Relaxed point defects in P2O3 (P21/m)

Each is one defect in a periodic cell, named by the atoms that it adds and removes. Nearby atoms may have rearranged, and its site needn't be the most stable one. Unless it was free, the lattice is the bulk crystal's, which may come from another functional.

One interstitial H atom (HO36P24, charge +1), loosely relaxed in r2SCAN+rVV10:
61
Lattice="-6.2175 7.6917 0.2087 2.0228 7.6917 -6.2859 -4.1947 -7.6917 -6.0771" pbc="T T T"
P -3.945 3.419 -11.485
O -2.452 0.674 -10.999
O -2.419 3.195 -10.949
O -4.829 0.673 -10.137
P -1.888 1.903 -10.053
O -4.806 3.201 -10.102
O -3.335 -1.929 -9.544
O -3.328 5.762 -9.541
P -4.678 1.918 -9.06
P -7.901 5.767 -9.145
P -4.715 9.628 -9.077
O -3.03 1.905 -8.876
P -4.459 -1.937 -8.348
O -1.517 4.518 -8.296
P -4.46 5.758 -8.34
O -1.535 7.036 -8.308
O -7.758 4.499 -8.104
O -7.765 7.023 -8.089
O -3.912 -3.203 -7.451
O -3.921 -0.677 -7.439
O -3.889 4.504 -7.436
O -3.908 7.03 -7.446
P -2.371 -0.472 -6.885
P -2.342 4.31 -6.887
P -2.362 7.246 -6.903
P -8.588 -0.439 -6.674
P -8.577 4.284 -6.693
H -2.284 10.955 -6.337
O -2.132 -1.944 -6.207
O -2.121 5.785 -6.2
O -0.036 9.665 -6.133
O -8.396 -1.999 -5.979
O -6.284 1.894 -5.939
O -6.256 9.58 -5.937
P 0.188 3.365 -5.48
P 0.189 8.175 -5.466
P -6.04 3.375 -5.277
P -6.027 8.115 -5.251
P -6.054 0.438 -5.233
O -4.513 0.635 -4.689
O -4.493 3.161 -4.713
O -4.475 8.323 -4.683
O -4.465 10.845 -4.728
O -0.624 3.167 -4.066
O -0.624 0.638 -4.037
O -6.86 3.193 -3.858
O -6.877 0.666 -3.83
P -3.943 1.902 -3.803
P -3.922 9.598 -3.793
O -5.273 5.787 -3.288
P -3.706 -1.922 -3.075
P -3.631 5.815 -3.087
P -0.496 1.92 -3
O -5.078 1.937 -2.601
O -5.057 9.604 -2.604
P -6.479 5.845 -2.185
O -3.546 4.464 -2.002
O -3.516 6.999 -1.959
O -5.96 4.495 -1.235
O -5.916 7.017 -1.19
P -4.479 4.434 -0.762

One interstitial H atom (HO36P24, charge -1), loosely relaxed in r2SCAN+rVV10:
61
Lattice="-6.2175 7.6917 0.2087 2.0228 7.6917 -6.2859 -4.1947 -7.6917 -6.0771" pbc="T T T"
P -3.99 3.39 -11.432
O -2.396 0.632 -11.009
P -1.465 1.939 -10.605
O -4.739 0.64 -10.047
O -4.752 3.207 -10.04
O -3.317 -1.927 -9.583
O -3.323 5.802 -9.541
P -7.889 5.827 -9.176
P -4.74 9.601 -9.102
P -4.642 1.922 -8.86
P -4.46 -1.918 -8.403
O -3.188 1.929 -8.442
P -4.463 5.798 -8.355
O -1.559 4.497 -8.316
O -1.515 7.017 -8.294
O -7.727 4.582 -8.101
O -7.788 7.102 -8.15
O -3.883 -3.159 -7.48
O -3.962 -0.656 -7.491
O -3.942 4.545 -7.442
O -3.893 7.05 -7.445
P -2.423 -0.332 -6.986
P -2.398 4.26 -6.93
P -2.336 7.215 -6.874
P -8.572 -0.519 -6.719
P -8.557 4.408 -6.691
O -2.151 -1.807 -6.253
O -2.135 5.736 -6.216
O -0.003 9.619 -6.076
O -8.352 -1.983 -6.03
O -6.304 1.934 -5.955
O -6.269 9.625 -5.961
P 0.173 3.398 -5.476
H -9.042 1.955 -5.391
P 0.215 8.152 -5.364
P -6.062 0.459 -5.292
P -6.046 3.395 -5.268
P -6.048 8.151 -5.288
O -4.432 -4.452 -4.707
O -4.518 0.654 -4.738
O -4.503 3.167 -4.716
O -4.507 8.348 -4.723
O -4.501 10.875 -4.712
O -0.654 0.662 -4.083
O -0.654 3.18 -4.069
O -6.889 0.651 -3.882
O -6.873 3.191 -3.858
P -3.961 1.899 -3.816
P -3.94 9.608 -3.813
O -5.33 5.722 -3.297
P -3.701 -1.933 -3.069
P -3.68 5.71 -3.099
P -0.513 1.916 -3.016
O -5.103 1.898 -2.637
O -5.084 9.602 -2.62
P -6.471 5.725 -2.109
O -3.552 4.447 -2.045
O -3.546 6.97 -2.046
O -5.928 4.466 -1.203
O -5.917 6.986 -1.211
P -4.378 4.235 -0.634

One interstitial H atom (HO36P24, atomic moments summing to 0.5 μB), loosely relaxed in r2SCAN+rVV10:
61
Lattice="-6.2175 7.6917 0.2087 2.0228 7.6917 -6.2859 -4.1947 -7.6917 -6.0771" pbc="T T T"
P -3.841 3.439 -11.433
O -2.427 0.641 -10.894
O -2.33 3.156 -10.837
O -4.821 0.695 -10.109
O -4.743 3.213 -10.063
P -1.859 1.857 -9.937
O -3.367 -1.945 -9.541
O -3.282 5.766 -9.521
P -7.936 5.755 -9.165
P -4.728 9.561 -9.075
P -4.678 1.933 -9.029
O -3.036 1.883 -8.788
P -4.444 5.787 -8.355
P -4.496 -1.97 -8.341
O -1.514 7.054 -8.27
O -1.513 4.538 -8.219
O -7.774 4.485 -8.125
O -7.797 7.002 -8.095
O -3.917 -3.235 -7.455
O -3.908 7.066 -7.466
O -3.941 -0.716 -7.425
O -3.901 4.548 -7.413
P -2.394 -0.497 -6.885
P -2.375 7.299 -6.89
P -2.367 4.362 -6.824
P -8.582 4.255 -6.71
P -8.493 -0.555 -6.631
O -2.135 -1.971 -6.218
O -2.159 5.846 -6.164
O -8.28 -2.105 -6.073
O 0.076 9.679 -6.075
O -6.455 9.769 -6.022
H -2.559 10.998 -6.042
O -6.27 1.842 -5.935
P 0.019 3.504 -5.465
P 0.235 8.189 -5.422
P -6.17 8.27 -5.429
P -6.047 3.319 -5.261
P -6.028 0.382 -5.227
O -4.616 8.496 -4.935
O -4.633 10.979 -4.76
O -4.495 0.615 -4.669
O -4.514 3.135 -4.681
O -0.726 0.695 -4.191
O -0.753 3.213 -4.047
O -6.89 3.121 -3.862
P -4.045 9.672 -3.94
O -6.882 0.601 -3.837
P -3.95 1.892 -3.758
O -5.171 5.94 -3.386
P -3.52 6.244 -3.334
P -0.581 1.897 -3.067
P -3.66 -1.917 -3.02
O -5.134 9.585 -2.723
O -5.112 1.862 -2.591
P -6.319 5.805 -2.246
O -3.416 7.093 -1.911
O -3.289 3.866 -1.733
O -5.779 4.455 -1.419
O -5.82 6.952 -1.178
P -4.337 4.223 -0.776

One interstitial Ag atom (AgO36P24, charge +1), loosely relaxed in r2SCAN+rVV10:
61
Lattice="-6.2175 7.6917 0.2087 2.0228 7.6917 -6.2859 -4.1947 -7.6917 -6.0771" pbc="T T T"
P -4.033 3.447 -11.497
O -2.467 0.704 -11.001
O -2.486 3.227 -10.939
O -4.85 0.679 -10.175
P -1.925 1.946 -10.067
O -4.861 3.198 -10.099
O -3.45 -1.956 -9.709
O -3.341 5.775 -9.492
P -8.035 5.723 -9.235
P -4.722 1.909 -9.082
P -4.677 9.643 -9.023
O -3.072 1.907 -8.883
P -4.639 -1.944 -8.577
O -1.504 4.481 -8.342
O -1.497 7.005 -8.29
O -7.952 4.457 -8.17
P -4.403 5.747 -8.249
O -7.928 6.975 -8.159
O -4.152 -3.222 -7.649
O -4.127 -0.692 -7.629
O -3.829 4.463 -7.396
O -3.824 6.993 -7.346
O -3.827 12.241 -7.26
P -2.654 -3.464 -7.026
P -2.622 -0.484 -7.016
P -2.259 4.237 -6.907
P -2.247 7.184 -6.84
P -8.52 -0.376 -6.611
O -2.434 -1.98 -6.312
O -2 5.694 -6.197
O -0.05 9.687 -6.152
O -6.186 9.337 -5.964
O -8.252 -1.822 -5.893
O -6.205 2.117 -5.891
Ag -6.14 5.724 -5.88
P 0.201 3.194 -5.573
P 0.188 8.203 -5.504
P -6.043 0.578 -5.264
P -5.899 3.473 -5.09
P -5.919 7.994 -5.127
O -4.497 0.715 -4.688
O -4.497 10.744 -4.738
O -4.393 3.222 -4.571
O -4.423 8.239 -4.58
O -0.674 3.03 -4.191
O -0.613 0.527 -4.026
O -6.872 0.765 -3.862
O -6.776 3.276 -3.752
P -3.898 1.884 -3.698
P -3.933 9.586 -3.718
P -3.701 -1.928 -3.077
O -5.327 5.759 -3.1
P -0.553 1.868 -3.025
P -3.669 5.779 -2.964
O -5.127 9.602 -2.588
O -5.055 1.9 -2.538
O -3.493 4.547 -1.88
P -6.444 5.78 -1.887
O -3.518 7.074 -1.949
O -5.88 7.076 -1.046
P -4.287 4.375 -0.448

One interstitial Ag atom (AgO36P24, charge +3), loosely relaxed in r2SCAN+rVV10:
61
Lattice="-6.2175 7.6917 0.2087 2.0228 7.6917 -6.2859 -4.1947 -7.6917 -6.0771" pbc="T T T"
P -4.639 3.165 -11.643
O -2.672 0.967 -11.374
P -2.215 2.25 -10.493
O -4.937 0.573 -10.3
O -5.352 3.073 -10.278
O -3.315 -1.892 -9.846
O -3.466 5.74 -9.477
P -7.904 5.745 -9.296
P -4.863 1.774 -9.18
O -3.251 2.123 -9.24
P -4.542 9.6 -9.013
P -4.535 -1.803 -8.757
O -1.589 4.382 -8.466
O -1.543 6.894 -8.306
O -7.816 7.065 -8.309
O -7.914 4.537 -8.167
P -4.479 5.673 -8.195
O -4.028 -0.508 -7.856
O -4.135 -3.023 -7.738
O -3.886 4.349 -7.422
O -3.841 6.886 -7.271
P -2.529 -0.301 -7.196
P -2.664 -3.274 -7.045
P -2.296 4.076 -7.012
O -3.065 12.003 -6.87
P -2.261 7 -6.835
P -8.249 -0.27 -6.541
O -2.406 -1.762 -6.416
O -0.579 9.549 -6.372
O -1.996 5.504 -6.246
O -6.081 2.268 -5.878
O -6.122 9.309 -5.858
O -7.616 -1.711 -5.793
Ag -6.182 5.758 -5.762
P 0.01 8.072 -5.666
P 0.287 3.166 -5.496
P -5.904 0.715 -5.328
O -5.169 -4.213 -5.136
P -5.782 3.568 -4.985
P -5.916 7.986 -4.986
O -4.371 0.786 -4.759
O -4.426 10.694 -4.614
O -4.268 3.295 -4.491
O -4.424 8.19 -4.397
O -0.627 3.07 -4.133
O -0.625 0.553 -3.902
O -6.747 0.798 -3.925
P -3.775 1.903 -3.705
O -6.652 3.293 -3.658
P -3.934 9.554 -3.557
P -3.824 -1.984 -3.136
P -0.561 1.925 -2.95
P -3.483 5.913 -2.986
O -5.097 5.569 -2.807
O -4.922 1.854 -2.534
O -5.14 9.608 -2.447
O -2.949 4.665 -1.852
O -3.369 7.169 -1.928
P -6.067 5.483 -1.5
O -5.574 6.818 -0.71
P -3.584 4.635 -0.446

One interstitial Ag atom (AgO36P24, charge -1), loosely relaxed in r2SCAN+rVV10:
61
Lattice="-6.2175 7.6917 0.2087 2.0228 7.6917 -6.2859 -4.1947 -7.6917 -6.0771" pbc="T T T"
P -4.06 3.362 -11.447
O -2.573 0.585 -10.916
O -2.55 3.095 -10.811
O -4.974 0.567 -10.195
O -4.957 3.081 -10.086
P -2.068 1.8 -9.905
O -3.298 5.869 -9.653
O -3.34 -2.278 -9.442
P -4.906 1.779 -9.083
P -7.973 5.524 -9.065
O -3.262 1.759 -8.791
P -4.471 5.846 -8.503
O -1.576 4.534 -8.374
P -4.675 -2.278 -8.311
O -1.54 7.037 -8.278
O -7.595 4.293 -7.986
O -7.867 6.785 -8.002
O -3.972 4.541 -7.635
O -4.444 -3.523 -7.498
O -3.944 7.063 -7.53
O -4.009 -0.977 -7.367
O -3.869 12.297 -7.312
P -2.462 4.281 -7.001
P -2.421 7.216 -6.908
P -2.528 -0.723 -6.825
P -8.677 -0.326 -6.726
P -7.9 4.09 -6.407
O -2.248 5.726 -6.249
O -2.224 -2.185 -6.093
Ag -8.845 1.969 -6.103
O -6.399 9.423 -6.054
O -0.068 9.609 -6.131
O -5.705 2.454 -6.032
O -8.392 -1.659 -5.871
P 0.068 3.221 -5.617
P 0.099 8.11 -5.486
P -5.675 0.93 -5.409
P -5.896 3.969 -5.4
P -6.146 7.979 -5.314
O -4.579 10.724 -4.923
O -4.572 8.212 -4.827
O -4.255 0.929 -4.651
O -3.756 3.431 -4.347
O -0.713 3.052 -4.198
O -0.694 0.54 -4.099
O -6.699 1.105 -4.112
O -6.662 3.599 -3.959
P -3.998 9.505 -3.99
P -3.638 2.126 -3.58
O -5.25 5.767 -3.161
P -3.681 -1.861 -3.105
P -0.552 1.856 -3.077
P -6.59 2.279 -2.956
P -3.594 5.778 -2.957
O -5.087 9.549 -2.776
O -5.03 2.162 -2.563
P -6.447 5.752 -2.063
O -3.565 7.145 -1.941
O -3.494 4.637 -1.765
O -5.988 7.09 -1.192
P -4.368 4.483 -0.41

One interstitial Ag atom (AgO36P24, atomic moments summing to 0.5 μB), loosely relaxed in r2SCAN+rVV10:
61
Lattice="-6.2175 7.6917 0.2087 2.0228 7.6917 -6.2859 -4.1947 -7.6917 -6.0771" pbc="T T T"
P -4.206 3.42 -11.468
O -2.676 0.612 -11.019
O -2.667 3.24 -10.97
P -1.986 1.911 -10.218
O -5.027 0.65 -10.11
O -5.014 3.182 -10.067
O -3.323 5.791 -9.578
O -3.375 -1.91 -9.544
P -7.939 5.797 -9.212
P -4.801 1.896 -9.028
P -4.593 9.673 -9.023
O -3.177 1.88 -8.919
P -4.482 5.74 -8.412
P -4.47 -1.988 -8.329
O -1.544 4.499 -8.347
O -1.564 7.009 -8.257
O -7.757 4.45 -8.249
O -7.759 6.957 -8.057
O -3.875 -3.313 -7.528
O -3.934 4.457 -7.538
O -3.956 6.973 -7.457
O -3.882 -0.81 -7.343
P -2.398 4.228 -6.969
P -8.544 4.158 -6.85
P -2.418 7.169 -6.856
P -2.322 -0.627 -6.83
P -8.561 -0.294 -6.798
O -2.054 -2.161 -6.249
O -2.198 5.675 -6.22
O -0.252 9.645 -6.104
O -8.352 -1.672 -5.982
O -6.384 9.522 -6.018
Ag -8.625 1.946 -5.823
O -5.923 1.972 -5.837
P 0.066 3.321 -5.585
P -0.026 8.149 -5.445
P -6.095 8.079 -5.303
P -5.771 0.484 -5.144
P -5.737 3.457 -5.15
O -4.585 10.854 -4.878
O -4.539 8.335 -4.809
O -4.272 0.683 -4.496
O -4.245 3.211 -4.49
O -0.666 0.627 -4.084
O -0.715 3.148 -4.146
P -3.963 9.629 -3.967
O -6.697 0.719 -3.797
O -6.669 3.244 -3.802
P -3.775 1.937 -3.546
O -5.265 5.802 -3.277
P -3.701 -1.907 -3.077
P -0.507 1.917 -3.061
P -3.619 5.776 -3.046
O -5.069 9.637 -2.744
O -4.988 1.962 -2.438
P -6.438 5.878 -2.127
O -3.494 7.113 -2.066
O -3.538 4.597 -1.893
O -5.883 7.192 -1.277
O -5.927 4.691 -1.117
P -4.4 4.487 -0.496

One interstitial Ag atom (AgO36P24, charge +2, atomic moments summing to 0.6 μB), loosely relaxed in r2SCAN+rVV10:
61
Lattice="-6.2175 7.6917 0.2087 2.0228 7.6917 -6.2859 -4.1947 -7.6917 -6.0771" pbc="T T T"
P -4.349 3.339 -11.568
O -2.566 0.849 -11.16
O -4.91 0.646 -10.241
P -2.072 2.112 -10.243
O -5.114 3.159 -10.187
O -3.417 -1.942 -9.756
O -3.427 5.775 -9.483
P -8.005 5.718 -9.241
P -4.817 1.858 -9.129
O -3.178 2.022 -9.034
P -4.629 9.634 -8.994
P -4.626 -1.894 -8.65
O -1.562 4.453 -8.412
O -1.534 6.972 -8.312
P -4.459 5.731 -8.213
O -7.914 6.997 -8.201
O -7.971 4.474 -8.15
O -4.191 -3.154 -7.679
O -4.123 -0.627 -7.716
O -3.864 4.43 -7.402
O -3.842 6.966 -7.314
P -2.624 -0.424 -7.073
O -3.517 12.137 -7.064
P -2.704 -3.405 -7.02
P -2.281 4.187 -6.957
P -2.261 7.126 -6.847
P -8.408 -0.338 -6.569
O -2.468 -1.909 -6.344
O -0.301 9.653 -6.259
O -1.997 5.633 -6.23
O -6.175 2.161 -5.864
Ag -6.184 5.717 -5.86
O -6.161 9.298 -5.927
O -7.985 -1.786 -5.819
P 0.1 8.164 -5.577
P 0.251 3.154 -5.548
P -6.003 0.619 -5.256
P -5.926 7.964 -5.074
P -5.865 3.499 -5.036
O -4.824 -4.331 -4.851
O -4.463 0.733 -4.687
O -4.452 10.685 -4.692
O -4.354 3.244 -4.53
O -4.431 8.181 -4.505
O -0.644 3.032 -4.176
O -0.626 0.517 -3.982
O -6.837 0.777 -3.852
P -3.858 1.889 -3.686
O -6.736 3.284 -3.698
P -3.933 9.531 -3.654
P -3.781 -1.937 -3.118
P -0.554 1.874 -3.006
O -5.242 5.658 -2.953
P -3.593 5.815 -2.953
O -5.008 1.892 -2.516
O -5.133 9.571 -2.534
O -3.452 7.094 -1.922
O -3.262 4.574 -1.831
P -6.3 5.641 -1.699
O -5.762 6.958 -0.889
P -3.975 4.483 -0.413

One interstitial Ag atom (AgO36P24, charge -2, atomic moments summing to 0.5 μB), loosely relaxed in r2SCAN+rVV10:
61
Lattice="-6.2175 7.6917 0.2087 2.0228 7.6917 -6.2859 -4.1947 -7.6917 -6.0771" pbc="T T T"
P -4.199 3.337 -11.401
O -2.728 0.489 -10.937
O -2.692 3.131 -10.82
O -5.123 0.538 -10.163
P -2.006 1.775 -10.133
O -5.089 3.064 -10.06
O -3.269 5.934 -9.719
O -3.314 -2.352 -9.456
P -7.951 5.492 -9.075
P -4.932 1.752 -9.024
O -3.351 1.727 -8.815
P -4.482 5.884 -8.614
O -1.591 4.57 -8.414
P -4.634 -2.378 -8.325
O -1.563 7.066 -8.269
O -7.538 4.25 -8.027
O -7.865 6.726 -7.984
O -4.012 4.565 -7.757
O -3.985 7.077 -7.599
O -4.394 -3.646 -7.549
O -4.017 -1.112 -7.34
O -3.889 12.416 -7.299
P -2.526 4.275 -7.083
P -2.476 7.219 -6.914
P -2.536 -0.833 -6.812
P -8.573 -0.265 -6.715
P -7.856 3.975 -6.454
O -2.333 5.708 -6.294
O -2.181 -2.297 -6.115
O -6.489 9.393 -6.055
O -0.214 9.579 -6.09
O -5.543 2.475 -5.998
O -8.355 -1.623 -5.861
Ag -8.712 1.892 -5.765
P -0.006 3.2 -5.643
P -5.491 0.967 -5.366
P -5.851 3.987 -5.419
P -0.053 8.071 -5.44
P -6.2 7.96 -5.302
O -4.642 10.714 -5.004
O -4.617 8.207 -4.874
O -4.109 1.006 -4.539
O -0.726 3.04 -4.193
O -3.706 3.506 -4.241
O -0.704 0.538 -4.075
O -6.57 1.128 -4.105
P -4.016 9.512 -4.066
O -6.604 3.628 -3.967
P -3.584 2.22 -3.45
O -5.214 5.833 -3.153
P -3.664 -1.811 -3.122
P -0.517 1.864 -3.043
P -6.559 2.32 -2.958
P -3.552 5.786 -2.951
O -5.062 9.566 -2.819
O -5.021 2.228 -2.487
P -6.41 5.886 -2.054
O -3.476 7.151 -1.939
O -3.5 4.656 -1.739
O -5.895 7.206 -1.197
P -4.388 4.531 -0.387

One interstitial Al atom (AlO36P24, charge +3), loosely relaxed in r2SCAN+rVV10:
61
Lattice="-6.2175 7.6917 0.2087 2.0228 7.6917 -6.2859 -4.1947 -7.6917 -6.0771" pbc="T T T"
O -4 2.186 -12.223
P -4.274 3.61 -11.603
O -2.38 0.754 -10.952
O -4.796 0.817 -10.241
O -4.779 3.341 -10.124
P -1.731 1.754 -9.798
O -3.28 -2.044 -9.63
O -3.122 5.77 -9.522
P -4.667 1.986 -9.096
P -7.886 5.481 -9.098
P -1.585 5.664 -9.094
O -3.064 1.988 -8.846
P -4.506 -2.08 -8.545
P -4.368 6.034 -8.409
O -1.301 7.061 -8.389
O -7.94 3.994 -8.297
O -1.552 4.587 -7.931
O -4.161 -3.574 -7.829
O -7.738 6.442 -7.802
O -3.733 7.378 -7.686
O -3.951 -1.079 -7.396
P -9.048 3.243 -7.414
O -3.943 4.904 -7.293
P -2.223 7.576 -7.052
O -3.614 12.163 -7.086
P -2.45 -0.932 -6.683
P -8.479 -0.337 -6.613
P -2.483 4.677 -6.551
O -6.315 2.126 -6.124
O -2.143 6.228 -6.139
O -6.31 9.256 -6.031
O -2.39 -2.318 -5.899
O -8.095 -1.758 -5.85
P 0.135 3.094 -5.696
P -6.051 3.632 -5.602
P 0.326 8.314 -5.498
P -6.066 0.675 -5.382
P -6.117 7.862 -5.212
O -4.615 3.447 -4.884
O -4.541 0.919 -4.802
O -4.567 10.631 -4.844
Al -2.506 -3.316 -4.53
O -4.609 8.146 -4.547
O -3.717 -4.545 -4.318
O -0.767 3.003 -4.304
O -7.109 3.512 -4.138
O -0.77 0.502 -4.036
O -6.923 0.954 -3.987
P -4.038 2.211 -3.951
P -3.986 9.474 -3.873
P -0.863 1.856 -3.178
O -5.309 5.655 -3.011
P -3.653 5.801 -2.979
P -6.823 2.171 -2.926
O -5.21 2.307 -2.793
O -5.224 9.679 -2.573
O -3.533 7.101 -1.974
O -3.356 4.583 -1.851
P -6.344 5.658 -1.749
O -5.843 6.994 -0.961
P -4.07 4.48 -0.42

One interstitial Al atom (AlO36P24, charge +1), loosely relaxed in r2SCAN+rVV10:
61
Lattice="-6.2175 7.6917 0.2087 2.0228 7.6917 -6.2859 -4.1947 -7.6917 -6.0771" pbc="T T T"
O -2.255 1.263 -11.38
O -4.552 0.766 -10.393
O -4.694 3.258 -10.419
P -1.716 2.058 -10.137
O -5.225 8.027 -10.131
O -3.194 -1.781 -9.763
O -3.153 5.369 -9.512
P -4.564 2.035 -9.36
P -7.793 5.778 -9.232
P -5.738 9.192 -9.158
O -2.855 1.992 -9.053
P -4.422 -1.722 -8.665
P -4.326 5.468 -8.338
O -1.329 4.308 -8.158
O -7.806 4.518 -8.181
O -7.656 7.038 -8.164
O -1.609 7.483 -8.202
O -4.019 -3.016 -7.743
O -3.865 -0.513 -7.69
O -3.937 6.847 -7.562
O -3.712 4.365 -7.289
P -2.359 -0.416 -7.01
P -8.773 4.333 -6.86
P -2.529 7.327 -6.838
P -2.157 4.331 -6.733
P -8.405 -0.541 -6.511
O -0.151 9.677 -6.504
O -2.261 -1.906 -6.335
O -1.957 5.892 -6.318
O -6.208 9.817 -6.035
O -8.066 -1.995 -5.83
P 0.384 8.344 -5.77
P -6.192 -4.156 -5.714
O -6.082 1.698 -5.691
P 0.237 3.551 -5.462
P -6.023 8.311 -5.413
P -6.259 3.222 -5.198
P -6.011 0.205 -5.003
O -4.481 8.463 -4.84
O -4.447 10.979 -4.692
O -4.995 3.603 -4.378
O -3.63 -4.116 -4.23
O -0.643 0.791 -4.228
O -4.685 0.306 -4.127
O -0.59 3.28 -4.067
P -3.905 9.661 -3.879
O -7.084 2.819 -3.564
P -3.586 -2.667 -3.318
O -5.286 6.144 -3.252
P -0.463 1.964 -3.093
P -3.707 5.902 -3.043
P -3.787 1.066 -2.936
O -5.031 9.595 -2.681
Al -5.435 3.485 -2.638
O -4.918 1.879 -2.161
P -6.565 6.132 -2.12
O -3.861 4.424 -2.007
O -3.386 6.948 -1.856
O -6.478 4.608 -1.748
O -5.741 6.905 -0.892
P -4.053 4.183 -0.302

One interstitial Al atom (AlO36P24, charge -1), loosely relaxed in r2SCAN+rVV10:
61
Lattice="-6.2175 7.6917 0.2087 2.0228 7.6917 -6.2859 -4.1947 -7.6917 -6.0771" pbc="T T T"
P -4.392 3.696 -11.613
O -2.725 0.402 -11.314
O -4.993 0.781 -10.39
P -1.757 1.293 -10.288
O -4.885 3.273 -10.094
O -3.452 5.72 -9.614
O -3.375 -2.075 -9.253
O -2.982 1.843 -9.267
P -4.613 1.895 -9.232
P -7.959 5.603 -8.878
O -1.631 7.014 -8.5
O -1.557 4.515 -8.419
P -4.536 5.694 -8.369
P -4.603 -1.919 -8.154
O -7.8 6.943 -7.941
O -7.771 4.448 -7.719
O -4.638 -3.327 -7.457
O -3.874 4.468 -7.491
O -3.981 6.992 -7.544
P -2.419 7.281 -7.062
O -3.771 -1.012 -6.984
P -2.32 4.335 -6.963
P -8.765 -0.439 -6.663
P -2.265 -0.448 -6.703
O -2.116 5.834 -6.338
O -0.116 9.866 -6.268
P -8.002 4.416 -6.082
O -6.027 2.198 -6.032
O -8.617 -1.882 -5.917
O -6.123 9.8 -5.944
Al -4.064 -3.79 -5.818
P -0.046 8.316 -5.765
O -7.82 5.991 -5.663
P -5.925 0.689 -5.425
P 0.205 3.534 -5.351
P -5.803 3.656 -5.265
P -5.888 8.298 -5.328
O -3.482 -5.18 -4.922
O -4.415 0.708 -4.764
O -4.214 3.197 -4.589
O -4.393 8.509 -4.645
O -4.508 11.016 -4.495
O -0.589 0.698 -4.175
O -6.796 0.865 -4.043
O -0.72 3.194 -4.043
P -3.812 1.889 -3.763
O -6.617 3.363 -3.835
P -3.958 9.728 -3.625
O -5.304 5.785 -3.294
P -3.835 -1.972 -3.206
P -0.595 1.891 -3.034
P -3.685 5.742 -2.961
P -6.626 2.033 -2.891
O -5.007 1.871 -2.611
O -5.172 9.639 -2.525
P -6.538 5.788 -2.197
O -3.637 4.501 -1.883
O -3.629 7.016 -1.912
O -6.059 7.071 -1.281
O -6.081 4.563 -1.236
P -4.537 4.297 -0.509

One interstitial Al atom (AlO36P24, charge -2, atomic moments summing to 0.5 μB), loosely relaxed in r2SCAN+rVV10:
61
Lattice="-6.2175 7.6917 0.2087 2.0228 7.6917 -6.2859 -4.1947 -7.6917 -6.0771" pbc="T T T"
P -4.436 3.518 -11.697
O -2.814 0.334 -11.386
O -5.053 0.657 -10.373
P -1.83 1.202 -10.37
O -5.003 3.158 -10.186
O -3.531 5.809 -9.829
P -4.666 1.824 -9.275
O -3.036 1.793 -9.343
O -3.362 -1.967 -9.135
P -7.942 5.682 -8.829
O -1.583 4.522 -8.7
P -4.588 5.674 -8.581
O -1.761 7.046 -8.515
P -4.548 -1.775 -7.991
O -7.693 6.984 -7.854
O -3.909 4.383 -7.8
O -7.724 4.479 -7.727
O -4.11 6.888 -7.617
P -2.351 4.243 -7.271
O -4.584 -3.15 -7.247
P -2.523 7.174 -7.125
O -3.668 -0.854 -6.886
P -2.463 11.92 -6.763
P -8.712 -0.496 -6.6
P -2.123 -0.436 -6.59
O -2.216 5.661 -6.49
O -0.308 9.699 -6.337
O -5.994 2.226 -6.055
P -7.966 4.378 -6.089
O -8.558 -1.95 -5.876
P -0.166 8.176 -5.782
O -6.072 9.83 -5.843
Al -4.064 -3.694 -5.577
O -7.748 5.941 -5.611
P -5.907 0.735 -5.404
P 0.245 3.574 -5.265
P -5.805 3.707 -5.321
P -5.84 8.334 -5.213
O -3.497 -5.272 -4.972
O -4.426 0.753 -4.717
O -4.171 3.221 -4.558
O -4.355 8.563 -4.517
O -4.472 11.068 -4.388
O -0.55 0.744 -4.068
O -6.823 0.954 -4.056
O -0.689 3.24 -3.959
O -6.618 3.448 -3.877
P -3.826 1.933 -3.708
P -3.886 -1.97 -3.515
P -3.931 9.784 -3.504
O -5.218 5.804 -3.278
P -0.57 1.944 -2.939
P -6.652 2.131 -2.913
P -3.618 5.72 -2.915
O -5.06 1.947 -2.583
O -5.153 9.698 -2.414
P -6.482 5.793 -2.196
O -3.593 4.466 -1.856
O -3.559 6.979 -1.84
O -5.983 7.058 -1.256
O -6.05 4.568 -1.248

One interstitial Al atom (AlO36P24, atomic moments summing to 0.6 μB), loosely relaxed in r2SCAN+rVV10:
61
Lattice="-6.2175 7.6917 0.2087 2.0228 7.6917 -6.2859 -4.1947 -7.6917 -6.0771" pbc="T T T"
P -4.409 3.662 -11.571
O -2.698 0.365 -11.384
O -4.953 0.716 -10.409
P -1.724 1.209 -10.34
O -4.879 3.215 -10.058
O -3.542 5.675 -9.591
O -2.927 1.789 -9.318
O -3.299 -2.059 -9.209
P -4.56 1.817 -9.248
P -7.896 5.639 -8.852
O -1.666 6.972 -8.576
O -1.65 4.474 -8.403
P -4.594 5.705 -8.317
P -4.531 -1.904 -8.105
O -7.718 6.984 -7.93
O -7.712 4.492 -7.628
O -4 7.02 -7.552
O -3.95 4.499 -7.399
O -4.456 -3.265 -7.322
P -2.417 7.297 -7.116
O -3.726 -0.886 -7.015
P -2.373 4.364 -6.916
P -8.763 -0.45 -6.726
P -2.217 -0.352 -6.726
O -2.121 5.875 -6.353
O -0.098 9.863 -6.26
O -8.618 -1.887 -5.971
O -6.168 2.162 -6.011
P -7.963 4.542 -6.042
O -6.121 9.891 -5.933
P -0.03 8.3 -5.802
Al -4.052 -3.783 -5.661
O -7.8 6.076 -5.616
P -5.976 0.628 -5.411
P 0.233 3.609 -5.313
P -5.89 8.381 -5.347
P -5.904 3.536 -5.189
O -3.406 -5.241 -4.942
O -4.448 0.739 -4.804
O -4.383 8.556 -4.692
O -4.367 3.231 -4.631
O -4.469 11.064 -4.487
O -0.573 0.754 -4.182
O -6.815 0.766 -4.013
O -0.673 3.251 -3.993
P -3.875 1.904 -3.789
O -6.735 3.272 -3.815
P -3.923 9.75 -3.652
O -5.305 5.739 -3.353
P -3.929 -2.048 -3.216
P -0.539 1.923 -3.019
P -3.68 5.71 -3.006
P -6.671 1.926 -2.854
O -5.038 1.862 -2.625
O -5.121 9.648 -2.532
P -6.541 5.77 -2.25
O -3.626 6.992 -1.975
O -3.639 4.48 -1.913
O -6.049 7.057 -1.359
O -6.083 4.544 -1.275
P -4.562 4.292 -0.549
